Relaxed structures: P6/mmm LaZn5(10-10) on Pm-3m TiRu(110)

4 cells of LaZn5(10-10) on 7 of TiRu(110), with [0001] along [1-10]; the film is strained by +3.6% and −0.9% in the plane and −1.1% along its normal. The learned potential PET-MAD placed the film on the substrate, for up to three pairs of terminations. DFT then relaxed up to 6 Å on each side of the interface, with the rest of the substrate held and the rest of the film rigid, and the same atoms of each slab alone.

The interface (12 La, 42 Ru, 42 Ti and 60 Zn atoms), relaxed in r2SCAN+rVV10:
156
Lattice="0 4.3326 0 -21.4453 0 0 0 0 38.4" pbc="T T F"
Ti -21.44 2.167 6.802
Ti -18.376 2.167 6.802
Ti -15.312 2.167 6.802
Ti -12.249 2.167 6.802
Ti -9.185 2.167 6.802
Ti -6.122 2.167 6.802
Ti -3.058 2.167 6.802
Ru -19.905 4.33 6.969
Ru -16.841 4.33 6.969
Ru -13.777 4.33 6.969
Ru -10.714 4.33 6.969
Ru -7.65 4.33 6.969
Ru -4.587 4.33 6.969
Ru -1.523 4.33 6.969
Ti -21.441 4.332 8.93
Ti -18.377 4.332 8.93
Ti -15.314 4.332 8.93
Ti -12.25 4.332 8.93
Ti -9.187 4.332 8.93
Ti -6.123 4.332 8.93
Ti -3.059 4.332 8.93
Ru -19.911 2.165 8.997
Ru -16.847 2.165 8.997
Ru -13.784 2.165 8.997
Ru -10.72 2.165 8.997
Ru -7.657 2.165 8.997
Ru -4.593 2.165 8.997
Ru -1.529 2.165 8.997
Ti -18.383 2.166 11.142
Ti -15.32 2.166 11.142
Ti -12.256 2.166 11.142
Ti -9.193 2.166 11.142
Ti -6.129 2.166 11.142
Ti -3.065 2.166 11.142
Ti -0.002 2.166 11.142
Ru -19.912 4.332 11.167
Ru -16.849 4.332 11.167
Ru -13.785 4.332 11.167
Ru -10.721 4.332 11.167
Ru -7.658 4.332 11.167
Ru -4.594 4.332 11.167
Ru -1.531 4.332 11.167
Ti -6.125 0 13.311
Ti -3.066 0 13.293
Ti 0.002 0 13.294
Ru -19.913 2.166 13.314
Ru -16.858 2.166 13.323
Ru -13.793 2.166 13.306
Ru -10.716 2.166 13.306
Ru -7.651 2.166 13.323
Ru -4.597 2.166 13.314
Ru -1.532 2.166 13.305
Ti -18.384 4.332 13.311
Ti -15.328 4.332 13.3
Ti -12.255 4.332 13.282
Ti -9.181 4.332 13.299
Ru -10.703 0 15.448
Ti -12.255 2.166 15.428
Ru -13.807 4.332 15.448
Ru -19.919 0 15.478
Ru -7.642 0 15.504
Ru -4.59 0 15.477
Ru -1.532 0 15.457
Ti -18.385 2.166 15.509
Ti -15.339 2.166 15.49
Ti -9.171 2.166 15.49
Ti -6.125 2.166 15.509
Ti -3.055 2.167 15.465
Ti -0.009 2.166 15.466
Ru -16.868 4.332 15.504
Ti -12.255 0 17.48
Ti -21.424 0.001 17.594
Ti -3.086 0.001 17.593
Ru -19.966 2.167 17.607
Ru -13.815 2.166 17.569
Ru -10.694 2.166 17.569
Ru -4.544 2.167 17.607
Ru -1.532 2.167 17.571
Ti -15.353 4.332 17.619
Ti -9.156 4.332 17.619
Ru -16.896 2.166 17.665
Ru -7.614 2.166 17.665
Ti -18.469 4.332 17.685
Ti -6.041 4.332 17.684
Zn -1.533 4.304 19.603
Zn -12.255 2.16 19.659
Zn -13.594 4.327 19.669
Zn -10.916 4.326 19.669
Zn -5.941 2.149 19.841
Zn -18.569 2.152 19.841
Zn -15.29 2.16 19.841
Zn -9.219 2.159 19.841
Zn -16.979 4.323 19.758
Zn -7.53 4.32 19.758
Zn -2.982 2.141 19.858
Zn -0.083 2.142 19.858
Zn -20.07 4.311 20.059
Zn -4.44 4.309 20.058
Zn -15.184 4.327 21.432
Zn -9.326 4.326 21.432
Zn -20.346 2.16 22.335
Zn -4.163 2.161 22.336
La -1.532 4.328 22.462
Zn -14.939 2.16 22.615
Zn -9.57 2.16 22.615
La -17.909 4.325 22.626
La -12.255 4.327 22.567
La -6.601 4.326 22.626
Zn -15.043 4.327 24.046
Zn -9.466 4.327 24.046
Zn -20.452 4.327 24.101
Zn -4.057 4.328 24.101
Zn -18.957 2.162 24.863
Zn -16.276 2.16 24.862
Zn -13.596 2.162 24.863
Zn -10.915 2.16 24.862
Zn -8.234 2.162 24.863
Zn -5.553 2.16 24.862
Zn -2.873 2.162 24.863
Zn -0.192 2.16 24.862
Zn -17.619 4.329 25.637
Zn -12.257 4.329 25.637
Zn -6.896 4.329 25.637
Zn -1.535 4.329 25.637
Zn -17.616 2.161 27.129
Zn -12.255 2.161 27.129
Zn -6.894 2.161 27.129
Zn -1.532 2.161 27.129
La -20.3 4.325 27.144
La -14.939 4.325 27.144
La -9.578 4.325 27.144
La -4.216 4.325 27.144
Zn -17.619 4.328 28.653
Zn -12.258 4.328 28.653
Zn -6.897 4.328 28.653
Zn -1.536 4.328 28.653
Zn -18.927 2.16 29.425
Zn -16.317 2.16 29.434
Zn -13.566 2.16 29.425
Zn -10.955 2.16 29.434
Zn -8.205 2.16 29.425
Zn -5.594 2.16 29.434
Zn -2.843 2.16 29.425
Zn -0.233 2.16 29.434
Zn -20.293 4.329 30.214
Zn -14.931 4.329 30.214
Zn -9.57 4.329 30.214
Zn -4.209 4.329 30.214
Zn -20.305 2.16 31.625
Zn -14.944 2.16 31.625
Zn -9.582 2.16 31.625
Zn -4.221 2.16 31.625
La -17.612 4.326 31.723
La -12.251 4.326 31.723
La -6.889 4.326 31.723
La -1.528 4.326 31.723

The strained slab of P6/mmm LaZn5(10-10) alone (12 La and 60 Zn atoms), relaxed in r2SCAN+rVV10:
72
Lattice="0 4.3326 0 -21.4453 0 0 0 0 25.6" pbc="T T F"
Zn -17.613 4.327 6.699
Zn -12.252 4.327 6.699
Zn -6.89 4.327 6.699
Zn -1.529 4.327 6.699
Zn -20.294 4.327 7.207
Zn -14.932 4.327 7.207
Zn -9.571 4.327 7.207
Zn -4.21 4.327 7.207
Zn -18.955 2.161 7.397
Zn -16.271 2.161 7.397
Zn -13.594 2.161 7.397
Zn -10.909 2.161 7.397
Zn -8.233 2.161 7.397
Zn -5.548 2.161 7.397
Zn -2.871 2.161 7.397
Zn -0.187 2.161 7.397
Zn -20.293 2.162 9.655
Zn -14.932 2.162 9.655
Zn -9.571 2.162 9.655
Zn -4.209 2.162 9.655
La -17.613 4.329 9.667
La -12.251 4.329 9.667
La -6.89 4.329 9.667
La -1.529 4.329 9.667
Zn -20.293 4.329 11.193
Zn -14.931 4.329 11.193
Zn -9.57 4.329 11.193
Zn -4.209 4.329 11.193
Zn -18.953 2.164 11.976
Zn -16.272 2.162 11.975
Zn -13.591 2.164 11.976
Zn -10.911 2.162 11.975
Zn -8.23 2.164 11.976
Zn -5.549 2.162 11.975
Zn -2.869 2.164 11.976
Zn -0.188 2.162 11.975
Zn -17.614 4.331 12.749
Zn -12.253 4.331 12.749
Zn -6.892 4.331 12.749
Zn -1.53 4.331 12.749
Zn -17.612 2.163 14.241
Zn -12.251 2.163 14.241
Zn -6.889 2.163 14.241
Zn -1.528 2.163 14.241
La -20.296 4.327 14.257
La -14.935 4.327 14.257
La -9.573 4.327 14.257
La -4.212 4.327 14.257
Zn -17.615 4.33 15.766
Zn -12.254 4.33 15.766
Zn -6.893 4.33 15.766
Zn -1.531 4.33 15.766
Zn -18.923 2.162 16.538
Zn -16.312 2.162 16.547
Zn -13.562 2.162 16.538
Zn -10.951 2.162 16.547
Zn -8.2 2.162 16.538
Zn -5.59 2.162 16.547
Zn -2.839 2.162 16.538
Zn -0.229 2.162 16.547
Zn -20.288 4.331 17.327
Zn -14.927 4.331 17.327
Zn -9.566 4.331 17.327
Zn -4.204 4.331 17.327
Zn -20.301 2.162 18.738
Zn -14.94 2.162 18.738
Zn -9.578 2.162 18.738
Zn -4.217 2.162 18.738
La -17.608 4.328 18.836
La -12.246 4.328 18.836
La -6.885 4.328 18.836
La -1.524 4.328 18.836

The interface (12 La, 42 Ru, 42 Ti and 60 Zn atoms), relaxed in r2SCAN+rVV10:
156
Lattice="0 4.3326 0 -21.4453 0 0 0 0 38.4" pbc="T T F"
Ti -21.44 2.167 6.641
Ti -18.376 2.167 6.641
Ti -15.312 2.167 6.641
Ti -12.249 2.167 6.641
Ti -9.185 2.167 6.641
Ti -6.122 2.167 6.641
Ti -3.058 2.167 6.641
Ru -19.905 4.33 6.808
Ru -16.841 4.33 6.808
Ru -13.777 4.33 6.808
Ru -10.714 4.33 6.808
Ru -7.65 4.33 6.808
Ru -4.587 4.33 6.808
Ru -1.523 4.33 6.808
Ru -19.911 2.165 8.836
Ru -16.847 2.165 8.836
Ru -13.784 2.165 8.836
Ru -10.72 2.165 8.836
Ru -7.657 2.165 8.836
Ru -4.593 2.165 8.836
Ru -1.529 2.165 8.836
Ti -21.441 4.332 8.77
Ti -18.377 4.332 8.77
Ti -15.314 4.332 8.77
Ti -12.25 4.332 8.77
Ti -9.187 4.332 8.77
Ti -6.123 4.332 8.77
Ti -3.059 4.332 8.77
Ti -18.383 2.166 10.981
Ti -15.32 2.166 10.981
Ti -12.256 2.166 10.981
Ti -9.193 2.166 10.981
Ti -6.129 2.166 10.981
Ti -3.065 2.166 10.981
Ti -0.002 2.166 10.981
Ru -19.912 4.332 11.007
Ru -16.849 4.332 11.007
Ru -13.785 4.332 11.007
Ru -10.721 4.332 11.007
Ru -7.658 4.332 11.007
Ru -4.594 4.332 11.007
Ru -1.531 4.332 11.007
Ru -19.92 2.165 13.13
Ru -16.843 2.165 13.135
Ru -10.731 2.166 13.135
Ru -7.654 2.166 13.13
Ru -4.599 2.165 13.129
Ru -1.529 2.165 13.129
Ti -18.38 4.332 13.138
Ti -9.193 4.332 13.138
Ti -3.064 4.332 13.133
Ru -13.787 2.165 13.166
Ti -15.314 4.332 13.176
Ti -12.259 4.332 13.176
Ti -6.126 4.332 13.159
Ti -0.002 4.332 13.159
Ti -18.4 2.165 15.269
Ti -9.175 2.165 15.268
Ti -3.065 2.165 15.267
Ru -19.925 4.331 15.304
Ru -16.853 4.331 15.28
Ru -10.721 4.332 15.28
Ru -7.649 4.331 15.303
Ru -4.595 4.331 15.285
Ru -1.534 4.331 15.284
Ti -15.311 2.165 15.367
Ti -12.263 2.165 15.368
Ti -6.124 2.165 15.36
Ti -0.005 2.165 15.36
Ru -13.787 4.331 15.388
Ru -16.969 2.164 17.24
Ru -10.605 2.166 17.241
Ru -4.537 2.165 17.332
Ru -1.594 2.165 17.33
Ru -19.957 2.164 17.405
Ru -7.619 2.165 17.404
Ti -3.065 4.331 17.428
Ti -18.427 4.33 17.469
Ti -9.148 4.331 17.467
Ru -13.787 2.164 17.55
Ti -15.318 4.331 17.675
Ti -12.257 4.329 17.675
Ti -6.103 4.331 17.662
Ti -0.026 4.33 17.662
Zn -16.107 2.166 19.422
Zn -11.483 2.156 19.418
Zn -5.902 2.163 19.386
Zn -0.236 2.162 19.386
La -18.978 2.16 20.393
La -8.609 2.158 20.389
La -3.07 2.16 20.407
Zn -16.445 4.33 20.621
Zn -11.144 4.323 20.62
Zn -5.771 4.328 20.609
Zn -0.375 4.327 20.609
La -13.793 2.157 20.907
Zn -5.838 2.159 22.084
Zn -0.305 2.159 22.084
Zn -16.527 2.16 22.203
Zn -11.06 2.157 22.202
Zn -17.862 4.326 22.824
Zn -9.729 4.323 22.824
Zn -4.376 4.325 22.842
Zn -1.77 4.325 22.839
Zn -20.482 4.325 22.912
Zn -7.108 4.324 22.911
Zn -15.115 4.324 22.96
Zn -12.475 4.323 22.959
Zn -19.167 2.159 23.59
Zn -8.425 2.158 23.588
Zn -3.074 2.159 23.602
Zn -13.796 2.159 23.855
La -16.477 2.157 25.219
La -11.116 2.157 25.219
La -5.754 2.157 25.219
La -0.393 2.157 25.219
Zn -19.156 4.326 25.218
Zn -13.794 4.326 25.218
Zn -8.433 4.326 25.218
Zn -3.072 4.326 25.218
Zn -19.157 2.161 26.762
Zn -13.796 2.161 26.762
Zn -8.434 2.161 26.762
Zn -3.073 2.161 26.762
Zn -20.489 4.326 27.489
Zn -17.829 4.325 27.486
Zn -15.127 4.326 27.489
Zn -12.468 4.325 27.486
Zn -9.766 4.326 27.489
Zn -7.106 4.325 27.486
Zn -4.405 4.326 27.489
Zn -1.745 4.325 27.486
Zn -16.482 2.161 28.269
Zn -11.12 2.161 28.269
Zn -5.759 2.161 28.269
Zn -0.398 2.161 28.269
Zn -16.486 4.326 29.694
Zn -11.124 4.326 29.694
Zn -5.763 4.326 29.694
Zn -0.402 4.326 29.694
La -19.161 2.159 29.884
La -13.8 2.159 29.884
La -8.439 2.159 29.884
La -3.077 2.159 29.884
Zn -16.483 2.157 31.546
Zn -11.121 2.157 31.546
Zn -5.76 2.157 31.546
Zn -0.399 2.157 31.546
Zn -20.445 4.324 31.846
Zn -15.084 4.324 31.846
Zn -9.722 4.324 31.846
Zn -4.361 4.324 31.846
Zn -17.887 4.322 31.854
Zn -12.526 4.322 31.854
Zn -7.165 4.322 31.854
Zn -1.804 4.322 31.854

The strained slab of P6/mmm LaZn5(10-10) alone (12 La and 60 Zn atoms), relaxed in r2SCAN+rVV10:
72
Lattice="0 4.3326 0 -21.4453 0 0 0 0 25.92" pbc="T T F"
Zn -5.754 2.143 6.575
Zn -16.477 2.153 6.571
Zn -11.117 2.152 6.572
Zn -0.391 2.153 6.572
Zn -16.475 4.32 7.998
Zn -11.113 4.319 7.999
Zn -5.752 4.314 7.997
Zn -0.392 4.32 7.999
La -19.156 2.155 8.054
La -13.798 2.155 8.054
La -8.436 2.156 8.055
La -3.072 2.155 8.055
Zn -16.476 2.154 9.563
Zn -11.117 2.154 9.563
Zn -5.754 2.151 9.562
Zn -0.391 2.154 9.564
Zn -20.466 4.321 10.276
Zn -17.845 4.321 10.274
Zn -15.107 4.321 10.275
Zn -12.485 4.321 10.274
Zn -9.744 4.321 10.276
Zn -7.122 4.32 10.274
Zn -4.384 4.319 10.274
Zn -1.761 4.321 10.274
Zn -19.155 2.155 11.106
Zn -13.794 2.155 11.106
Zn -8.433 2.155 11.107
Zn -3.071 2.155 11.106
La -16.474 2.153 12.635
La -11.113 2.153 12.635
La -5.752 2.153 12.635
La -0.391 2.153 12.635
Zn -19.153 4.322 12.634
Zn -13.792 4.322 12.634
Zn -8.431 4.322 12.634
Zn -3.069 4.322 12.634
Zn -19.154 2.157 14.178
Zn -13.793 2.157 14.178
Zn -8.432 2.157 14.178
Zn -3.07 2.157 14.178
Zn -20.486 4.322 14.905
Zn -17.826 4.321 14.902
Zn -15.125 4.322 14.905
Zn -12.465 4.321 14.902
Zn -9.764 4.322 14.905
Zn -7.104 4.321 14.902
Zn -4.402 4.322 14.905
Zn -1.742 4.321 14.902
Zn -16.479 2.157 15.685
Zn -11.118 2.157 15.685
Zn -5.757 2.157 15.685
Zn -0.395 2.157 15.685
Zn -16.483 4.322 17.11
Zn -11.122 4.322 17.11
Zn -5.761 4.322 17.11
Zn -0.399 4.322 17.11
La -19.159 2.155 17.301
La -13.798 2.155 17.301
La -8.436 2.155 17.301
La -3.075 2.155 17.301
Zn -16.48 2.153 18.962
Zn -11.119 2.153 18.962
Zn -5.758 2.153 18.962
Zn -0.396 2.153 18.962
Zn -20.442 4.32 19.262
Zn -17.885 4.318 19.27
Zn -15.081 4.32 19.262
Zn -12.524 4.318 19.27
Zn -9.72 4.32 19.262
Zn -7.162 4.318 19.27
Zn -4.359 4.32 19.262
Zn -1.801 4.318 19.27

The interface (12 La, 42 Ru, 42 Ti and 60 Zn atoms), relaxed in r2SCAN+rVV10:
156
Lattice="0 4.3326 0 -21.4453 0 0 0 0 38.4" pbc="T T F"
Ti -21.44 2.167 6.511
Ti -18.376 2.167 6.511
Ti -15.312 2.167 6.511
Ti -12.249 2.167 6.511
Ti -9.185 2.167 6.511
Ti -6.122 2.167 6.511
Ti -3.058 2.167 6.511
Ru -19.905 4.33 6.678
Ru -16.841 4.33 6.678
Ru -13.777 4.33 6.678
Ru -10.714 4.33 6.678
Ru -7.65 4.33 6.678
Ru -4.587 4.33 6.678
Ru -1.523 4.33 6.678
Ti -21.441 4.332 8.639
Ti -18.377 4.332 8.639
Ti -15.314 4.332 8.639
Ti -12.25 4.332 8.639
Ti -9.187 4.332 8.639
Ti -6.123 4.332 8.639
Ti -3.059 4.332 8.639
Ru -19.911 2.165 8.706
Ru -16.847 2.165 8.706
Ru -13.784 2.165 8.706
Ru -10.72 2.165 8.706
Ru -7.657 2.165 8.706
Ru -4.593 2.165 8.706
Ru -1.529 2.165 8.706
Ti -18.383 2.166 10.851
Ti -15.32 2.166 10.851
Ti -12.256 2.166 10.851
Ti -9.193 2.166 10.851
Ti -6.129 2.166 10.851
Ti -3.065 2.166 10.851
Ti -0.002 2.166 10.851
Ru -19.912 4.332 10.876
Ru -16.849 4.332 10.876
Ru -13.785 4.332 10.876
Ru -10.721 4.332 10.876
Ru -7.658 4.332 10.876
Ru -4.594 4.332 10.876
Ru -1.531 4.332 10.876
Ru -19.919 2.166 13.015
Ru -16.846 2.166 13.015
Ru -13.788 2.166 13.028
Ru -10.723 2.166 13.015
Ru -7.659 2.166 13.021
Ru -4.595 2.166 13.015
Ru -1.531 2.166 13.028
Ti -21.439 4.332 13.024
Ti -18.382 4.332 13.016
Ti -15.325 4.332 13.025
Ti -12.256 4.332 13.01
Ti -9.195 4.332 13.006
Ti -6.123 4.332 13.006
Ti -3.063 4.332 13.01
Ru -10.718 4.332 15.148
Ru -4.601 4.332 15.148
Ru -13.78 0 15.211
Ru -7.659 0 15.199
Ru -1.54 0 15.211
Ti -18.382 2.166 15.189
Ti -15.314 2.166 15.22
Ti -12.269 2.166 15.181
Ti -9.175 2.166 15.173
Ti -6.144 2.166 15.173
Ti -3.05 2.166 15.181
Ti -0.006 2.166 15.217
Ru -19.917 4.332 15.163
Ru -16.848 4.332 15.164
Ru -19.914 2.166 17.215
Ru -16.854 2.166 17.219
Ru -10.697 2.166 17.18
Ru -4.622 2.166 17.18
Ti -9.163 0 17.32
Ti -3.093 0 17.318
Ti -12.226 4.332 17.317
Ti -6.154 4.332 17.32
Ti -18.383 0 17.389
Ru -13.73 2.166 17.375
Ru -7.659 2.166 17.374
Ru -1.589 2.166 17.375
Ti -15.308 4.332 17.359
Ti -0.014 4.332 17.357
Zn -13.479 4.332 19.648
Zn -7.657 4.331 19.61
Zn -1.828 4.331 19.644
La -10.471 2.166 19.741
La -4.839 2.165 19.742
La -20.847 2.165 19.876
La -15.894 2.166 19.884
Zn -18.367 4.331 20.053
Zn -7.655 2.165 21.243
Zn -13.138 2.165 21.348
Zn -2.162 2.165 21.341
Zn -18.372 2.165 21.57
Zn -11.761 4.331 22.017
Zn -9.013 4.331 21.96
Zn -6.292 4.331 21.959
Zn -3.541 4.331 22.013
Zn -14.412 4.332 22.086
Zn -0.888 4.332 22.08
Zn -19.704 4.332 22.303
Zn -17.039 4.332 22.305
Zn -10.344 2.165 22.817
Zn -4.958 2.165 22.817
Zn -21.041 2.166 22.984
Zn -15.704 2.166 22.991
La -12.99 2.165 24.431
La -7.651 2.165 24.38
La -2.309 2.165 24.428
Zn -10.304 4.332 24.376
Zn -4.995 4.332 24.374
Zn -21.122 0 24.491
Zn -15.624 0 24.494
La -18.373 2.165 24.536
Zn -21.054 2.167 25.999
Zn -15.693 2.167 25.999
Zn -10.331 2.167 25.999
Zn -4.97 2.167 25.999
Zn -19.712 4.332 26.774
Zn -17.032 4.33 26.772
Zn -14.351 4.332 26.774
Zn -11.67 4.33 26.772
Zn -8.99 4.332 26.774
Zn -6.309 4.33 26.772
Zn -3.628 4.332 26.774
Zn -0.948 4.33 26.772
Zn -18.375 2.167 27.507
Zn -13.014 2.167 27.507
Zn -7.653 2.167 27.507
Zn -2.291 2.167 27.507
La -21.054 2.161 29.04
La -15.693 2.161 29.04
La -10.332 2.161 29.04
La -4.97 2.161 29.04
Zn -18.377 4.33 29.046
Zn -13.016 4.33 29.046
Zn -7.654 4.33 29.046
Zn -2.293 4.33 29.046
Zn -18.377 2.159 30.948
Zn -13.016 2.159 30.948
Zn -7.654 2.159 30.948
Zn -2.293 2.159 30.948
Zn -19.782 4.324 31.201
Zn -16.974 4.325 31.202
Zn -14.421 4.324 31.201
Zn -11.612 4.325 31.202
Zn -9.059 4.324 31.201
Zn -6.251 4.325 31.202
Zn -3.698 4.324 31.201
Zn -0.89 4.325 31.202
Zn -21.061 2.158 31.978
Zn -15.7 2.158 31.978
Zn -10.338 2.158 31.978
Zn -4.977 2.158 31.978

The strained slab of P6/mmm LaZn5(10-10) alone (12 La and 60 Zn atoms), relaxed in r2SCAN+rVV10:
72
Lattice="0 4.3326 0 -21.4453 0 0 0 0 25.6" pbc="T T F"
Zn -18.361 0.001 6.792
Zn -13.001 0.001 6.788
Zn -7.643 0.001 6.789
Zn -2.283 0.001 6.789
La -21.033 2.167 6.77
La -15.672 2.167 6.764
La -10.322 2.167 6.76
La -4.978 2.167 6.766
Zn -18.353 2.167 8.206
Zn -12.996 2.167 8.207
Zn -7.649 2.167 8.21
Zn -2.284 2.167 8.196
Zn -19.743 0.001 8.997
Zn -16.985 0.001 9
Zn -14.378 0.001 8.999
Zn -11.626 0.001 8.999
Zn -9.021 0.001 8.999
Zn -6.269 0.001 9
Zn -3.663 0.001 8.995
Zn -0.906 0.001 8.997
Zn -21.047 2.168 9.82
Zn -15.684 2.167 9.817
Zn -10.324 2.168 9.816
Zn -4.965 2.168 9.819
Zn -21.049 0.002 11.33
Zn -15.685 0.002 11.331
Zn -10.324 0.002 11.332
Zn -4.964 0.002 11.331
La -18.367 2.167 11.292
La -13.006 2.167 11.294
La -7.646 2.167 11.294
La -2.284 2.167 11.289
Zn -21.049 2.17 12.864
Zn -15.688 2.17 12.864
Zn -10.326 2.17 12.864
Zn -4.965 2.17 12.864
Zn -19.707 0.002 13.638
Zn -17.027 0 13.637
Zn -14.346 0.002 13.638
Zn -11.665 0 13.637
Zn -8.985 0.002 13.638
Zn -6.304 0 13.637
Zn -3.623 0.002 13.638
Zn -0.943 0 13.637
Zn -18.37 2.169 14.372
Zn -13.009 2.169 14.372
Zn -7.648 2.169 14.372
Zn -2.286 2.169 14.372
Zn -18.372 0 15.91
Zn -13.011 0 15.91
Zn -7.649 0 15.91
Zn -2.288 0 15.91
La -21.049 2.164 15.904
La -15.688 2.164 15.904
La -10.326 2.164 15.904
La -4.965 2.164 15.904
Zn -18.372 2.161 17.812
Zn -13.011 2.161 17.812
Zn -7.649 2.161 17.812
Zn -2.288 2.161 17.812
Zn -19.777 4.327 18.065
Zn -16.969 4.328 18.066
Zn -14.416 4.327 18.065
Zn -11.607 4.328 18.066
Zn -9.055 4.327 18.065
Zn -6.246 4.328 18.066
Zn -3.693 4.327 18.065
Zn -0.885 4.328 18.066
Zn -21.056 2.16 18.842
Zn -15.695 2.16 18.842
Zn -10.334 2.16 18.842
Zn -4.972 2.16 18.842
